Relaxed structures from a DFT study of an O vacancy near the interface of amorphous Al2O3 on amorphous SiO2

They can include metastable forms and reference structures, such as a clean host or a free molecule. Learned potentials proposed many of the starting structures, and made any amorphous part.

A periodic cell (Al52O147Si35, charge +2), relaxed in r2SCAN:
234
Lattice="11 0 0 0 11 0 0 0 24.3453" pbc="T T T"
Al 5.392 1.133 0.022
Al 2.434 2.838 -0.002
O 0.835 2.083 0.169
Si 6.972 7.564 0.233
O 3.807 9.028 0.198
O 4.101 2.264 0.403
Si 8.73 5.304 0.392
O 3.064 6.082 0.386
Al 5.849 4.938 0.615
O 2.213 10.844 0.703
Al 10.431 2.971 0.793
Al 0.484 0.516 0.966
Al 9.813 7.87 1.112
O 7.519 4.503 1.195
O 5.93 6.68 1.181
O 8.037 8.435 1.175
O 9.713 1.456 1.367
O 1.722 8.269 1.489
Al 3.706 10.305 1.495
O 9.39 6.175 1.643
O 5.156 0.316 1.662
O 2.439 3.421 1.712
Al 2.316 6.617 1.824
Al 4.069 2.971 2.099
O 5.301 4.177 2.098
O 10.748 3.685 2.392
O 10.456 8.63 2.526
Al 8.517 1.363 2.628
O 0.531 0.016 2.7
O 1.103 5.678 2.734
Al 7.429 9.183 2.77
Al 1.224 9.341 2.837
O 7.514 10.935 2.812
Al 10.214 5.3 2.932
Al 5.324 6.96 2.89
Al 7.015 4.24 2.994
O 5.819 8.604 2.98
O 7.059 2.375 3.053
Al 1.431 3.863 3.053
O 3.037 10.005 3.098
Al 5.888 0.964 3.187
O 3.566 6.713 3.194
O 4.27 2.016 3.582
O 8.624 4.501 3.834
O 6.227 5.736 3.884
O 8.39 8.424 4.043
Al 0.183 0.992 4.102
O 9.468 1.52 4.153
O 1.277 2.344 4.194
O 2.771 4.213 4.215
Al 10.204 8.071 4.227
O 10.186 6.326 4.356
O 0.985 8.58 4.424
Al 3.823 10.448 4.591
Al 3.03 5.856 4.706
O 5.528 10.988 4.663
Al 2.97 2.494 4.926
Al 9.085 5.344 5.387
O 2.92 0.665 5.524
O 3.535 8.95 5.529
O 0.245 10.872 5.496
Al 8.813 2.067 5.681
Al 6.095 5.998 5.693
Al 7.745 8.238 5.679
O 4.33 5.743 5.854
Al 1.891 8.38 5.885
O 7.856 6.437 5.98
O 1.921 6.616 6.027
O 6 7.827 6.023
Al 6.559 0.074 6.127
O 9.938 8.463 6.115
O 7.992 10.03 6.084
O 7.094 1.786 6.223
O 8.79 3.705 6.423
Al 9.745 10.335 6.497
Al 1.615 0.174 6.591
O 3.145 3.175 6.602
O 9.61 1.115 6.846
O 10.166 5.709 6.819
Al 4.705 8.69 6.791
O 6.061 4.514 6.89
Al 4.247 4.493 7.246
O 5.614 10.136 7.216
Al 7.201 3.28 7.283
O 1.734 9.522 7.32
Al 10.141 7.319 7.463
Al 1.649 5.822 7.66
O 1.225 1.381 7.771
O 0.925 4.208 7.816
Al 10.067 4.289 7.901
Al 2.189 2.898 8.236
O 3.293 5.657 8.306
O 10.114 10.272 8.259
O 0.6 7.079 8.43
Al 10.535 1.137 8.462
O 4.061 8.729 8.454
O 8.885 7.842 8.588
O 9.828 2.749 8.753
O 4.132 3.4 8.813
Al 5.779 9.509 8.95
O 7.075 2.929 8.992
O 8.684 5.011 8.978
Al 2.493 9.392 8.993
Al 7.853 6.588 9.332
Al 8.921 9.496 9.311
O 7.377 10.307 9.251
O 6.352 7.743 9.441
O 5.124 0.033 9.667
Al 5.561 3.485 9.805
O 1.777 2.733 9.98
Al 8.7 3.258 10.041
O 2.53 10.861 9.952
O 5.514 5.183 10.241
Al 3.546 5.32 10.159
Al 0.726 6.931 10.246
O 10.95 0.796 10.274
O 1.651 5.448 10.294
O 1.928 8.262 10.3
Al 6.714 0.623 10.394
O 8.424 1.347 10.677
Al 1.673 1.206 10.881
O 9.347 9.838 10.94
O 4.011 6.878 11.009
O 5.888 2.327 11.109
O 10.18 3.901 11.069
O 7.774 6.547 11.084
Al 5.871 6.894 11.069
O 10.277 7.177 11.107
Al 4.111 10.805 11.092
Si 9.672 0.365 11.231
Al 1.245 3.917 11.303
O 3.333 4.122 11.605
Si 2.974 7.987 11.607
O 7.889 3.726 11.845
O 3.742 9.318 11.89
O 5.965 10.891 11.867
O 3.2 0.996 12.037
Si 9.024 6.973 12.094
O 0.954 2.212 12.322
Si 6.56 2.951 12.488
Si 9.427 4.202 12.487
O 6.028 7.776 12.591
O 1.995 7.312 12.678
O 9.993 0.627 12.777
O 0.92 4.845 12.774
O 9.247 5.675 13.041
O 5.514 4.005 13.128
O 8.568 8.147 13.076
Si 3.859 4.076 13.161
Si 6.229 0.235 13.434
O 6.992 1.704 13.42
Si 10.778 1.897 13.437
O 9.758 3.137 13.611
Si 1.734 5.954 13.585
Si 3.385 1.151 13.676
Si 7.056 8.36 13.688
O 3.365 2.742 13.948
O 3.235 5.359 13.933
O 6.984 9.972 14.04
O 4.797 0.506 14.111
O 2.282 0.284 14.444
O 0.836 6.441 14.804
O 0.166 1.576 14.947
O 6.893 7.613 15.106
Si 1.204 0.548 15.63
O 0.483 10.197 16.069
Si 0.074 6.456 16.216
O 9.898 5.341 16.356
O 10.413 7.91 16.477
Si 6.876 7.753 16.719
O 1.915 1.24 16.873
O 7.195 9.333 17.063
Si 10.789 9.291 17.218
O 1.208 6.191 17.313
O 5.442 7.256 17.27
O 7.849 6.63 17.354
O 8.124 1.146 17.492
Si 8.871 5.421 17.627
O 1.782 3.656 17.799
O 8.179 3.937 17.837
O 3.241 8.295 17.936
O 9.519 10.016 17.87
Si 7.995 10.516 17.879
Si 1.974 2.12 18.209
Si 1.934 5.179 18.316
O 3.484 5.644 18.311
Si 4.259 7.083 18.325
Si 8.082 2.451 18.519
O 0.767 9.05 18.467
O 3.423 1.903 18.899
O 9.749 5.952 18.891
Si 2.256 8.962 19.027
O 0.884 1.548 19.295
O 7.257 10.564 19.323
O 6.722 2.17 19.391
O 2.783 10.417 19.436
O 9.265 2.422 19.657
O 1.153 5.246 19.745
O 4.737 7.242 19.883
Si 3.468 0.741 20.029
Si 6.517 0.741 20.153
Si 10.668 5.725 20.202
O 2.299 7.988 20.319
O 4.971 0.434 20.404
Si 0.939 1.334 20.914
Si 9.644 3.095 21.092
O 9.809 4.669 21.055
Si 3.656 7.523 21.07
O 10.83 6.938 21.233
O 2.531 1.251 21.29
O 0.265 0.005 21.559
O 7.122 0.695 21.633
O 0.085 2.524 21.583
O 4.228 8.778 21.921
O 3.385 6.279 22.037
O 8.492 2.824 22.195
O 9.803 9.029 22.262
Si 10.91 7.84 22.538
Si 10.29 10.475 22.732
Si 7.898 1.456 22.794
O 1.401 8.407 22.837
O 9.146 0.498 23.168
O 2.496 4.056 23.167
Si 3.464 5.33 23.336
Si 4.831 9.329 23.272
O 4.977 10.903 23.277
O 5.02 4.855 23.507
O 6.231 8.549 23.598
O 7.833 6.368 23.864
O 10.419 7.246 23.978
O 6.979 1.74 24.094
O 9.749 4.236 24.189
O 0.029 10.196 24.213
Al 1.877 9.202 24.274

A periodic cell (Al52O147Si35, charge +1, net moment 1 μB), relaxed in r2SCAN:
234
Lattice="11 0 0 0 11 0 0 0 24.3453" pbc="T T T"
Al 2.459 2.872 0.07
O 0.892 2.085 0.228
O 3.794 8.992 0.174
Si 6.998 7.552 0.297
O 4.12 2.269 0.428
Si 8.768 5.29 0.415
O 3.068 6.093 0.426
Al 5.91 4.935 0.656
O 2.21 10.799 0.72
Al 10.484 2.981 0.841
Al 0.5 0.516 1.023
O 7.563 4.493 1.223
O 5.967 6.656 1.24
Al 9.837 7.875 1.155
O 8.057 8.407 1.24
O 9.758 1.456 1.365
O 1.672 8.213 1.506
Al 3.715 10.25 1.489
O 5.176 0.244 1.589
O 9.483 6.157 1.627
O 2.502 3.478 1.78
Al 2.347 6.593 1.899
Al 4.13 2.993 2.108
O 5.346 4.213 2.156
O 10.835 3.697 2.417
Al 8.573 1.344 2.635
O 10.426 8.65 2.584
O 0.575 0.024 2.759
Al 7.433 9.166 2.84
O 7.56 10.916 2.772
O 1.185 5.66 2.885
Al 1.189 9.315 2.869
O 7.09 2.348 2.969
Al 7.05 4.212 3.047
Al 10.239 5.292 2.974
Al 5.383 6.913 2.972
O 5.825 8.568 2.989
Al 5.927 0.923 3.088
O 3.047 9.857 3.058
Al 1.5 3.844 3.168
O 3.626 6.665 3.238
O 4.33 1.954 3.502
O 8.671 4.483 3.775
O 6.231 5.729 4.05
O 9.527 1.522 4.143
Al 0.242 0.973 4.204
O 1.344 2.339 4.248
O 8.344 8.463 4.154
O 10.092 6.362 4.328
Al 10.15 8.095 4.324
O 2.883 4.14 4.383
O 0.927 8.667 4.495
Al 3.829 10.319 4.537
O 5.525 10.866 4.464
Al 3.103 5.834 4.76
Al 3.135 2.329 4.899
O 2.803 0.522 5.337
Al 9.077 5.246 5.426
Al 8.758 2.167 5.59
O 3.579 8.904 5.596
O 0.189 10.924 5.648
Al 6.536 0.149 5.907
O 7.032 1.807 5.893
Al 6.106 6.005 5.907
O 1.904 6.644 5.872
Al 7.851 8.26 5.876
Al 1.893 8.395 5.907
O 4.263 5.784 6.079
O 7.94 6.434 6.148
O 9.797 8.408 6.217
O 7.895 10.079 6.175
O 8.538 3.739 6.277
O 6.074 7.928 6.298
O 3.94 2.565 6.537
O 10.404 5.538 6.61
Al 9.663 10.385 6.553
Al 1.688 0.192 6.708
O 9.397 1.234 6.885
O 6.007 4.476 6.898
Al 4.792 8.972 6.876
O 5.237 10.707 6.981
Al 1.044 5.713 7.095
Al 4.154 4.266 7.151
Al 7.099 3.157 7.274
O 1.674 9.462 7.358
O 2.008 4.303 7.455
Al 9.778 6.965 7.584
Al 4.467 1.156 7.833
O 1.016 1.391 7.774
O 0.487 6.934 8.325
O 9.846 10.41 8.31
Al 10.298 1.229 8.442
O 5.978 2.09 8.363
Al 1.239 3.035 8.431
O 8.549 8.097 8.45
O 4.088 8.8 8.491
O 10.442 3.093 8.608
O 4.272 4.156 8.941
O 9.115 5.783 8.853
O 7.614 3.718 8.986
Al 2.406 9.374 8.993
Al 8.53 9.68 9.234
Al 9.273 4.117 9.411
Al 7.856 6.836 9.449
O 6.771 10.05 9.355
O 4.631 0.454 9.523
Al 5.933 3.592 9.629
O 6.179 7.384 9.702
Al 5.416 8.96 9.707
Al 6.388 0.799 10.07
O 1.744 2.694 10.073
Al 0.75 6.74 10.078
O 2.223 10.727 10.108
O 8.182 1.089 10.238
O 1.788 5.3 10.231
O 1.992 8.059 10.199
O 10.727 0.871 10.25
Al 3.708 4.952 10.454
O 5.653 4.904 10.8
Al 1.409 1.156 10.912
O 9.13 9.786 10.862
O 5.951 2.408 10.982
Al 3.883 10.915 11.003
Si 9.377 0.353 11.076
O 10.03 4.105 11.058
O 4.061 6.604 11.068
O 4.112 9.099 11.114
O 7.933 6.547 11.168
O 10.471 7.198 11.156
Al 5.995 6.532 11.345
Al 1.3 3.905 11.429
Si 3.092 7.826 11.423
O 5.662 10.973 11.664
O 3.202 3.897 11.832
Si 9.209 7.014 12.135
O 2.935 0.827 12.161
O 7.722 3.894 12.248
O 0.79 2.212 12.326
Si 6.457 2.948 12.466
Si 9.268 4.266 12.52
O 9.63 0.763 12.611
O 0.992 5.041 12.73
O 6.054 7.628 12.691
O 2.305 7.469 12.773
O 9.374 5.745 13.12
O 8.648 8.186 13.087
Si 6.078 0.194 13.233
O 6.88 1.602 13.281
O 5.336 3.753 13.328
Si 10.555 1.869 13.362
Si 3.728 3.914 13.389
O 9.791 3.243 13.629
Si 1.817 6.082 13.603
Si 7.126 8.338 13.67
Si 3.239 1.02 13.777
O 6.888 9.947 13.8
O 4.693 0.391 14.049
O 3.14 2.594 14.139
O 3.198 5.291 14.073
O 2.202 0.13 14.602
O 10.931 1.315 14.806
O 0.867 6.619 14.777
O 6.994 7.676 15.128
Si 1.022 0.496 15.648
Si 0.093 6.496 16.186
O 0.394 10.166 16.235
O 9.943 5.349 16.318
O 10.359 7.89 16.559
Si 6.924 7.766 16.733
O 1.623 1.388 16.818
O 7.25 9.342 17.09
O 1.246 6.219 17.262
O 5.47 7.295 17.26
O 7.857 6.601 17.353
Si 10.749 9.229 17.368
O 8.22 1.118 17.545
Si 8.916 5.416 17.591
O 8.242 3.922 17.794
O 1.75 3.711 17.852
O 3.29 8.336 17.992
Si 8.016 10.505 17.957
O 9.509 9.934 18.099
Si 1.864 2.155 18.192
Si 1.943 5.238 18.315
O 3.502 5.673 18.289
Si 4.3 7.1 18.328
Si 8.122 2.461 18.52
O 0.772 8.928 18.563
O 3.344 1.839 18.771
O 9.779 5.952 18.862
Si 2.274 8.934 19.097
O 0.825 1.589 19.325
O 6.722 2.205 19.331
O 7.186 10.586 19.342
O 2.717 10.413 19.516
O 9.258 2.474 19.698
O 1.176 5.352 19.749
O 4.801 7.193 19.884
Si 3.419 0.775 19.993
Si 6.48 0.805 20.137
Si 10.676 5.79 20.198
O 4.929 0.521 20.366
O 2.37 7.941 20.364
Si 0.928 1.406 20.948
Si 9.636 3.166 21.124
O 9.825 4.737 21.062
Si 3.738 7.478 21.089
O 10.796 7.024 21.208
O 2.534 1.365 21.25
O 0.305 0.078 21.629
O 7.089 0.795 21.611
O 0.072 2.593 21.618
O 4.329 8.737 21.908
O 3.452 6.257 22.075
O 8.461 2.91 22.204
O 9.799 9.114 22.242
Si 10.883 7.91 22.531
Si 7.876 1.527 22.785
O 1.385 8.448 22.828
Si 10.288 10.54 22.769
O 9.129 0.573 23.137
O 2.512 4.066 23.214
O 4.975 10.883 23.24
Si 4.856 9.306 23.284
Si 3.492 5.33 23.394
O 5.04 4.839 23.572
O 6.251 8.546 23.669
O 7.846 6.355 23.903
O 10.387 7.321 23.964
O 6.942 1.777 24.074
O 9.784 4.217 24.204
Al 5.377 1.113 24.341
Al 1.872 9.163 24.303
O 10.987 10.231 24.251

A periodic cell (Al52O147Si35, charge +2), relaxed in r2SCAN:
234
Lattice="11 0 0 0 11 0 0 0 24.3453" pbc="T T T"
Al 5.364 1.12 0.001
Al 2.445 2.883 0.097
O 3.887 8.944 0.225
O 0.907 2.06 0.272
Si 7.021 7.541 0.302
Si 8.814 5.307 0.444
O 3.05 6.11 0.421
O 4.081 2.24 0.457
Al 5.948 4.918 0.655
O 2.118 10.623 0.655
Al 0.445 0.445 0.914
Al 10.497 2.98 0.859
O 7.602 4.494 1.245
O 5.98 6.648 1.242
Al 9.837 7.905 1.155
O 9.685 1.489 1.298
O 8.055 8.404 1.263
Al 3.679 10.273 1.468
O 5.137 0.254 1.603
O 1.716 8.136 1.566
O 9.499 6.181 1.67
O 2.514 3.507 1.816
Al 2.362 6.515 1.942
Al 4.136 2.987 2.127
O 5.358 4.204 2.155
O 10.842 3.67 2.461
Al 8.516 1.358 2.566
O 10.445 8.656 2.589
O 0.54 0.028 2.679
Al 7.425 9.162 2.848
Al 1.189 9.323 2.839
O 7.527 10.916 2.765
O 7.054 2.351 2.977
Al 10.249 5.284 3
O 1.207 5.619 2.968
Al 5.395 6.893 2.97
O 5.827 8.548 3.035
Al 5.911 0.917 3.085
Al 7.062 4.215 3.056
O 3.018 9.93 3.059
Al 1.5 3.805 3.211
O 3.647 6.609 3.259
O 4.305 1.95 3.545
O 8.681 4.478 3.811
Al 0.165 0.986 4.087
O 9.476 1.544 4.082
O 6.238 5.715 4.057
O 8.36 8.49 4.169
O 1.347 2.273 4.267
O 10.103 6.374 4.347
Al 10.165 8.109 4.323
O 2.867 4.09 4.478
O 0.954 8.685 4.493
Al 3.822 10.329 4.54
O 5.513 10.87 4.469
Al 3.107 5.801 4.777
Al 3.122 2.296 4.946
Al 9.104 5.273 5.448
O 2.824 0.5 5.462
O 0.082 10.906 5.528
Al 8.757 2.188 5.553
O 3.613 8.905 5.587
Al 6.533 0.174 5.884
O 7.039 1.831 5.895
Al 6.111 6 5.903
O 1.926 6.642 5.879
Al 7.847 8.249 5.882
Al 1.937 8.383 5.882
O 4.27 5.777 6.1
O 7.928 6.428 6.15
O 9.797 8.426 6.226
O 7.852 10.078 6.195
O 8.606 3.747 6.298
O 6.078 7.942 6.322
Al 9.605 10.39 6.524
Al 1.489 0.148 6.568
O 10.43 5.585 6.646
O 3.936 2.51 6.665
O 9.424 1.248 6.847
O 6.016 4.451 6.876
Al 4.81 9.007 6.879
O 5.198 10.785 6.974
Al 1.078 5.73 7.122
Al 4.167 4.283 7.186
Al 7.194 3.23 7.296
O 1.714 9.513 7.317
O 2.044 4.305 7.466
Al 9.847 7.031 7.616
O 1.093 1.355 7.741
Al 4.713 1.306 7.815
O 0.573 7.004 8.33
O 9.836 10.411 8.274
Al 10.303 1.22 8.428
O 6.175 2.126 8.39
Al 1.267 3.02 8.422
O 8.55 8.107 8.45
O 4.091 8.831 8.488
O 10.473 3.076 8.599
O 9.273 5.846 8.929
O 7.665 3.886 8.998
O 4.343 4.168 8.966
Al 2.375 9.32 8.988
Al 8.485 9.711 9.202
O 6.705 10.068 9.316
Al 9.355 4.154 9.435
O 4.566 0.662 9.454
Al 7.932 6.834 9.489
Al 6.014 3.671 9.673
O 6.236 7.358 9.722
Al 5.428 8.895 9.715
Al 6.408 0.852 10.041
O 2.249 10.738 10.006
O 8.224 1.07 10.117
O 1.764 2.676 10.059
Al 0.767 6.736 10.105
O 10.753 0.832 10.218
O 1.809 5.292 10.215
O 2.003 8.064 10.236
Al 3.738 4.965 10.479
O 9.092 9.782 10.83
Al 1.422 1.138 10.899
O 5.674 4.921 10.868
Al 3.89 10.953 10.92
Si 9.381 0.345 11.029
O 6.039 2.447 10.971
O 10.079 4.09 11.083
O 4.093 6.633 11.05
O 4.136 9.126 11.092
O 7.975 6.545 11.206
O 10.506 7.218 11.192
Al 1.319 3.891 11.429
Al 6.05 6.538 11.393
Si 3.123 7.843 11.447
O 5.658 0.027 11.581
O 3.222 3.888 11.826
O 2.909 0.78 12.116
Si 9.25 7.018 12.18
O 0.793 2.182 12.311
O 7.77 3.903 12.288
O 9.58 0.802 12.547
Si 6.492 2.968 12.484
Si 9.322 4.262 12.558
O 1.025 5.046 12.712
O 6.087 7.613 12.746
O 2.352 7.467 12.795
O 9.428 5.742 13.149
O 8.68 8.184 13.126
Si 6.076 0.201 13.172
O 6.883 1.599 13.263
Si 10.554 1.833 13.346
O 5.352 3.749 13.335
Si 3.742 3.895 13.392
Si 1.838 6.074 13.616
Si 3.225 0.982 13.742
O 9.849 3.23 13.657
Si 7.157 8.36 13.708
O 6.912 9.969 13.709
O 4.684 0.351 13.973
O 3.147 2.558 14.098
O 3.21 5.267 14.08
O 2.205 0.1 14.587
O 10.889 1.167 14.747
O 0.867 6.609 14.767
O 7.031 7.81 15.205
Si 1.018 0.45 15.638
Si 0.084 6.499 16.18
O 9.933 5.358 16.321
O 0.475 10.126 16.31
O 10.331 7.894 16.518
O 1.567 1.439 16.748
Si 6.924 7.81 16.817
O 1.245 6.231 17.25
O 5.463 7.284 17.267
O 7.198 9.366 17.295
O 7.861 6.623 17.388
Si 10.74 9.189 17.39
O 8.237 1.124 17.578
Si 8.927 5.439 17.613
O 1.698 3.72 17.803
O 8.277 3.939 17.825
O 3.258 8.282 17.992
Si 1.794 2.165 18.148
O 9.527 9.937 18.119
Si 8.04 10.541 18.083
Si 1.932 5.229 18.292
O 3.5 5.638 18.278
Si 4.289 7.068 18.326
Si 8.076 2.479 18.527
O 0.712 8.771 18.593
O 3.269 1.836 18.729
O 9.806 5.989 18.866
Si 2.225 8.875 19.081
O 6.589 2.257 19.177
O 0.743 1.601 19.275
O 2.586 10.399 19.389
O 7.333 10.736 19.54
O 1.187 5.324 19.737
O 9.11 2.434 19.802
Si 3.345 0.717 19.898
O 4.795 7.17 19.884
Si 6.373 0.928 20.101
O 4.87 0.385 20.162
Si 10.693 5.765 20.201
O 2.379 7.955 20.397
Si 0.863 1.371 20.897
O 9.791 4.722 21.029
Si 3.747 7.465 21.091
O 2.473 1.262 21.187
Si 9.623 3.156 21.168
O 10.877 6.936 21.267
O 0.147 0.089 21.576
O 6.674 1.3 21.626
O 0.092 2.606 21.589
O 4.338 8.711 21.94
O 3.461 6.249 22.088
O 9.782 9.016 22.163
O 8.563 2.918 22.369
Si 10.89 7.882 22.543
Si 10.102 10.498 22.672
O 8.765 0.359 22.832
Si 7.744 1.595 22.772
O 1.381 8.444 22.859
O 2.504 4.065 23.237
Si 4.91 9.284 23.29
O 4.983 10.861 23.27
Si 3.493 5.321 23.401
O 5.034 4.82 23.6
O 6.308 8.535 23.651
O 7.871 6.343 23.921
O 10.399 7.315 23.991
O 6.931 1.8 24.161
O 10.687 10.305 24.195
O 9.872 4.272 24.252
Al 2.05 8.929 24.326

A periodic cell (Al52O147Si35, charge +2), relaxed in HSE06:
234
Lattice="11 0 0 0 11 0 0 0 24.3453" pbc="T T T"
Al 5.364 1.121 -0.001
Al 2.447 2.886 0.115
O 3.883 8.952 0.236
O 0.91 2.065 0.297
Si 7.017 7.532 0.326
O 3.048 6.106 0.433
O 4.078 2.233 0.47
Si 8.806 5.297 0.457
Al 5.945 4.916 0.672
O 2.111 10.614 0.675
Al 0.444 0.447 0.926
Al 10.496 2.975 0.879
Al 9.828 7.892 1.17
O 9.69 1.487 1.323
O 7.597 4.494 1.264
O 5.976 6.641 1.261
O 8.052 8.389 1.287
Al 3.674 10.278 1.478
O 5.136 0.258 1.607
O 1.725 8.129 1.582
O 9.511 6.167 1.67
O 2.524 3.507 1.83
Al 2.368 6.507 1.955
Al 4.14 2.976 2.138
O 5.363 4.19 2.168
O 10.848 3.672 2.472
Al 8.518 1.348 2.584
O 10.45 8.645 2.594
O 0.535 0.019 2.689
Al 1.191 9.32 2.846
O 7.524 10.911 2.773
Al 7.423 9.157 2.864
O 7.059 2.343 2.987
Al 10.252 5.279 3.009
O 1.215 5.613 2.983
Al 5.397 6.883 2.988
Al 5.912 0.912 3.091
Al 7.063 4.208 3.066
O 5.834 8.533 3.054
O 3.021 9.936 3.07
Al 1.505 3.801 3.22
O 3.65 6.596 3.274
O 4.304 1.944 3.555
O 8.683 4.477 3.817
Al 0.168 0.98 4.095
O 9.478 1.536 4.095
O 6.239 5.703 4.067
O 8.368 8.497 4.179
O 1.35 2.265 4.266
O 10.101 6.372 4.349
Al 10.166 8.105 4.33
O 2.86 4.082 4.494
O 0.954 8.682 4.5
O 5.514 10.87 4.476
Al 3.821 10.338 4.551
Al 3.103 5.791 4.788
Al 3.118 2.293 4.953
O 2.821 0.503 5.476
Al 9.1 5.275 5.451
O 0.084 10.902 5.535
Al 8.758 2.184 5.56
O 3.614 8.912 5.594
Al 6.536 0.173 5.889
O 7.043 1.827 5.905
Al 6.111 5.997 5.907
O 1.934 6.643 5.895
Al 7.85 8.247 5.888
Al 1.941 8.385 5.886
O 4.273 5.763 6.103
O 7.923 6.428 6.149
O 9.794 8.423 6.23
O 7.851 10.075 6.201
O 8.605 3.745 6.296
O 6.078 7.939 6.326
Al 9.604 10.388 6.525
Al 1.485 0.145 6.578
O 10.425 5.592 6.648
O 3.937 2.51 6.67
O 9.425 1.243 6.847
O 6.02 4.451 6.882
Al 4.816 9.008 6.88
O 5.199 10.787 6.975
Al 1.073 5.729 7.129
Al 4.178 4.276 7.188
Al 7.196 3.229 7.298
O 1.721 9.512 7.323
O 2.027 4.301 7.475
Al 9.844 7.03 7.622
O 1.085 1.355 7.745
Al 4.716 1.308 7.815
O 0.565 6.993 8.34
O 9.836 10.409 8.27
Al 10.297 1.216 8.427
O 6.173 2.128 8.39
Al 1.256 3.017 8.428
O 8.553 8.112 8.453
O 4.097 8.829 8.487
O 10.465 3.07 8.607
O 9.26 5.844 8.928
O 7.668 3.874 8.996
O 4.346 4.165 8.966
Al 2.387 9.318 8.992
Al 8.479 9.723 9.196
O 6.697 10.059 9.318
Al 9.35 4.154 9.438
O 4.569 0.664 9.453
Al 7.943 6.848 9.501
Al 6.018 3.665 9.671
O 6.246 7.359 9.729
Al 5.427 8.887 9.718
Al 6.407 0.844 10.035
O 2.257 10.737 10.005
O 8.231 1.034 10.067
O 1.76 2.675 10.063
Al 0.767 6.731 10.113
O 10.759 0.819 10.21
O 1.812 5.291 10.223
O 2.005 8.061 10.234
Al 3.741 4.96 10.476
O 9.098 9.773 10.821
Al 1.423 1.133 10.895
O 5.674 4.913 10.864
Al 3.892 10.95 10.917
Si 9.383 0.335 11.005
O 6.065 2.441 10.968
O 4.099 6.631 11.032
O 10.072 4.09 11.085
O 4.134 9.121 11.085
O 7.977 6.535 11.21
O 10.503 7.209 11.197
Al 1.329 3.888 11.431
Al 6.054 6.53 11.387
Si 3.128 7.834 11.439
O 5.653 0.027 11.577
O 3.228 3.887 11.823
O 2.906 0.768 12.117
Si 9.249 7.007 12.185
O 0.789 2.165 12.304
O 7.778 3.89 12.307
O 9.543 0.827 12.51
Si 6.498 2.962 12.487
Si 9.329 4.253 12.563
O 1.034 5.036 12.717
O 6.082 7.602 12.737
O 2.363 7.451 12.786
O 8.671 8.167 13.13
Si 6.068 0.192 13.169
O 9.432 5.732 13.151
O 6.864 1.592 13.271
Si 10.54 1.816 13.325
O 5.358 3.75 13.325
Si 3.751 3.891 13.387
Si 1.849 6.065 13.614
Si 3.228 0.976 13.739
O 9.866 3.222 13.658
Si 7.146 8.35 13.7
O 6.907 9.958 13.691
O 4.677 0.329 13.968
O 3.166 2.551 14.086
O 3.218 5.258 14.077
O 2.21 0.114 14.601
O 10.853 1.085 14.696
O 0.885 6.607 14.764
O 6.997 7.811 15.196
Si 1.002 0.458 15.625
Si 0.104 6.512 16.177
O 9.947 5.379 16.318
O 0.527 10.141 16.353
O 10.365 7.914 16.51
O 1.477 1.531 16.688
Si 6.919 7.82 16.807
O 1.262 6.239 17.242
O 5.467 7.302 17.288
O 7.21 9.375 17.265
O 7.863 6.635 17.36
Si 10.76 9.197 17.401
O 8.239 1.135 17.549
Si 8.927 5.454 17.597
O 1.706 3.742 17.835
O 8.277 3.954 17.792
O 3.264 8.291 18.018
Si 1.771 2.177 18.113
O 9.532 9.95 18.097
Si 8.046 10.553 18.053
Si 1.935 5.252 18.305
O 3.503 5.654 18.297
Si 4.296 7.078 18.346
Si 8.078 2.493 18.493
O 3.25 1.795 18.64
O 0.713 8.769 18.614
O 9.79 6.007 18.858
O 6.595 2.27 19.147
Si 2.226 8.873 19.105
O 0.738 1.598 19.244
O 2.576 10.395 19.417
O 7.324 10.746 19.498
O 1.171 5.367 19.734
O 9.111 2.456 19.762
Si 3.337 0.732 19.855
O 4.804 7.169 19.901
O 4.864 0.416 20.116
Si 6.372 0.939 20.063
Si 10.674 5.791 20.195
O 2.393 7.957 20.418
Si 0.867 1.395 20.865
O 9.777 4.737 21.009
O 2.48 1.318 21.133
Si 9.612 3.171 21.133
Si 3.758 7.459 21.108
O 10.849 6.95 21.276
O 0.083 2.626 21.545
O 0.173 0.118 21.572
O 6.678 1.282 21.591
O 4.355 8.694 21.962
O 3.472 6.241 22.101
O 9.799 9.05 22.148
O 8.546 2.928 22.323
Si 10.876 7.9 22.549
Si 7.738 1.602 22.736
Si 10.12 10.53 22.659
O 8.784 0.39 22.812
O 1.37 8.434 22.884
O 2.509 4.062 23.253
Si 4.913 9.281 23.309
O 4.983 10.856 23.28
Si 3.495 5.318 23.416
O 5.033 4.817 23.621
O 6.307 8.535 23.685
O 7.859 6.333 23.943
O 10.363 7.34 23.989
O 6.921 1.805 24.12
O 10.696 10.337 24.179
O 9.849 4.25 24.266
Al 2.047 8.924 24.342
